Relaxed surfaces of CuPd3Ni4 (P4/mmm)

Miller indices refer to the conventional cell with roughly a = 2.7 Å, c = 13.9 Å. A slab's termination, or an adsorbate's site, needn't be the most stable one. Unless it was free, the lattice is the bulk crystal's, which may come from another functional.

A (104) slab (5 Cu, 20 Ni and 15 Pd atoms, net moment 20.7 μB), relaxed in r2SCAN:
40
Lattice="2.675 0 0 0 17.5309 0 0 0 22.9632" pbc="T T F"
Pd 1.338 10.282 7.097
Cu 0 12.542 7.198
Pd 1.338 14.855 7.175
Pd 0 3.806 7.258
Ni 0 8.006 7.277
Ni 1.338 1.5 7.356
Ni 1.338 6.002 7.438
Ni 0 17.038 7.387
Pd 1.338 8.74 9.343
Cu 0 10.969 9.26
Pd 1.338 13.224 9.339
Ni 0 15.435 9.345
Pd 0 2.235 9.433
Ni 1.338 4.438 9.441
Ni 0 6.491 9.384
Ni 1.338 17.491 9.352
Ni 0 4.867 11.443
Ni 1.338 15.859 11.351
Pd 0 0.602 11.482
Pd 1.338 7.113 11.5
Cu 0 9.367 11.482
Pd 1.338 11.622 11.463
Ni 0 13.868 11.52
Ni 1.338 2.876 11.612
Ni 1.338 14.297 13.522
Pd 0 16.5 13.53
Ni 1.338 1.244 13.611
Ni 0 3.3 13.619
Pd 1.338 5.511 13.625
Pd 1.338 9.995 13.62
Ni 0 12.243 13.579
Cu 0 7.766 13.704
Ni 1.338 12.732 15.525
Ni 0 1.697 15.576
Ni 1.338 17.235 15.607
Ni 0 10.729 15.686
Pd 0 14.928 15.706
Pd 1.338 3.88 15.788
Cu 0 6.193 15.766
Pd 1.338 8.453 15.866

A (001) slab (1 Cu, 4 Ni and 3 Pd atoms, net moment 3.8 μB), relaxed in r2SCAN with the first 4 atoms held:
8
Lattice="2.675 0 0 0 2.675 0 0 0 26.3265" pbc="T T F"
Ni 0 0 10.782
Ni 1.338 1.338 12.265
Pd 0 0 14.083
Ni 1.338 1.338 15.901
Cu 0 0 7.199
Pd 1.338 1.338 8.978
Ni 0 0 17.388
Pd 1.338 1.338 19.146

A (103) slab (5 Cu, 20 Ni and 15 Pd atoms, net moment 20.4 μB), relaxed in r2SCAN with the first 15 atoms held:
40
Lattice="2.675 0 0 0 16.0388 0 0 0 25.4448" pbc="T T F"
Ni 1.338 6.917 10.86
Pd 0 4.673 11.108
Ni 1.338 2.43 11.357
Ni 0 0.476 11.772
Pd 1.338 14.286 12.029
Cu 0 12.023 12.266
Pd 1.338 9.761 12.503
Ni 0 7.532 12.76
Ni 1.338 5.578 13.176
Pd 0 3.335 13.424
Ni 1.338 1.092 13.673
Ni 0 15.176 14.088
Pd 1.338 12.948 14.345
Cu 0 10.685 14.582
Pd 1.338 8.422 14.82
Pd 1.338 0.894 7.336
Ni 0 3.047 7.352
Cu 0 14.669 7.663
Pd 1.338 12.435 7.823
Ni 0 10.195 8.218
Ni 1.338 8.223 8.626
Pd 0 6.033 8.742
Ni 1.338 3.831 9.122
Ni 0 1.788 9.422
Pd 1.338 15.61 9.713
Cu 0 13.365 9.912
Pd 1.338 11.147 10.204
Ni 0 8.914 10.475
Ni 0 6.243 15.118
Ni 1.338 4.229 15.442
Pd 0 1.989 15.702
Ni 1.338 15.812 16.013
Ni 0 13.765 16.347
Pd 1.338 11.577 16.718
Cu 0 9.359 16.857
Pd 1.338 7.106 17.194
Ni 0 4.942 17.318
Ni 1.338 2.991 17.666
Pd 0 0.743 18.082
Ni 1.338 14.608 18.087

A (102) slab (5 Cu, 20 Ni and 15 Pd atoms, net moment 20.1 μB), relaxed in r2SCAN:
40
Lattice="2.675 0 0 0 14.8817 0 0 0 26.6387" pbc="T T F"
Ni 0 3.374 7.419
Pd 1.338 1.222 7.655
Ni 1.338 8.615 7.991
Pd 0 6.45 8.297
Cu 0 13.89 8.289
Pd 1.338 11.699 8.789
Ni 1.338 4.374 9.081
Ni 0 2.38 9.607
Ni 0 9.651 9.621
Pd 1.338 0.218 10.182
Ni 1.338 7.686 10.21
Cu 0 12.918 10.721
Pd 0 5.566 10.904
Ni 1.338 3.325 11.408
Pd 1.338 10.805 11.445
Ni 0 8.616 12.033
Ni 0 1.436 12.07
Pd 1.338 14.158 12.684
Ni 1.338 6.769 12.796
Pd 0 4.556 13.319
Cu 0 11.997 13.319
Ni 1.338 2.343 13.843
Pd 1.338 9.835 13.954
Ni 0 0.495 14.606
Ni 0 7.675 14.569
Ni 1.338 5.786 15.23
Pd 1.338 13.188 15.194
Pd 0 3.546 15.734
Cu 0 11.075 15.918
Ni 1.338 1.426 16.429
Pd 1.338 8.894 16.457
Ni 0 6.732 17.031
Ni 0 14.343 17.018
Ni 1.338 4.738 17.558
Pd 1.338 12.295 17.85
Pd 0 2.662 18.342
Cu 0 10.104 18.349
Ni 1.338 0.497 18.648
Pd 1.338 7.89 18.984
Ni 0 5.738 19.22

A (001) slab (4 Cu, 16 Ni and 12 Pd atoms, net moment 15.6 μB), relaxed in r2SCAN:
32
Lattice="2.675 0 0 0 10.7001 0 0 0 28.1668" pbc="T T F"
Cu 0 8.155 7.366
Cu 0 10.571 7.366
Pd 1.338 1.387 8.936
Pd 1.338 4.013 8.928
Pd 1.338 6.638 8.936
Pd 1.338 9.363 9.234
Ni 0 2.756 10.729
Ni 0 5.269 10.729
Ni 0 0.193 10.83
Ni 0 7.832 10.83
Ni 1.338 9.363 12.117
Ni 1.338 1.517 12.307
Ni 1.338 6.508 12.307
Ni 1.338 4.013 12.376
Pd 0 8.03 13.944
Pd 0 10.695 13.944
Pd 0 2.68 14.223
Pd 0 5.345 14.223
Ni 1.338 9.363 15.791
Ni 1.338 1.158 15.86
Ni 1.338 6.867 15.86
Ni 1.338 4.013 16.049
Ni 0 2.482 17.337
Ni 0 5.544 17.337
Ni 0 8.106 17.438
Ni 0 10.619 17.438
Pd 1.338 4.013 18.932
Pd 1.338 1.288 19.231
Pd 1.338 6.737 19.231
Pd 1.338 9.363 19.239
Cu 0 2.805 20.801
Cu 0 5.221 20.801
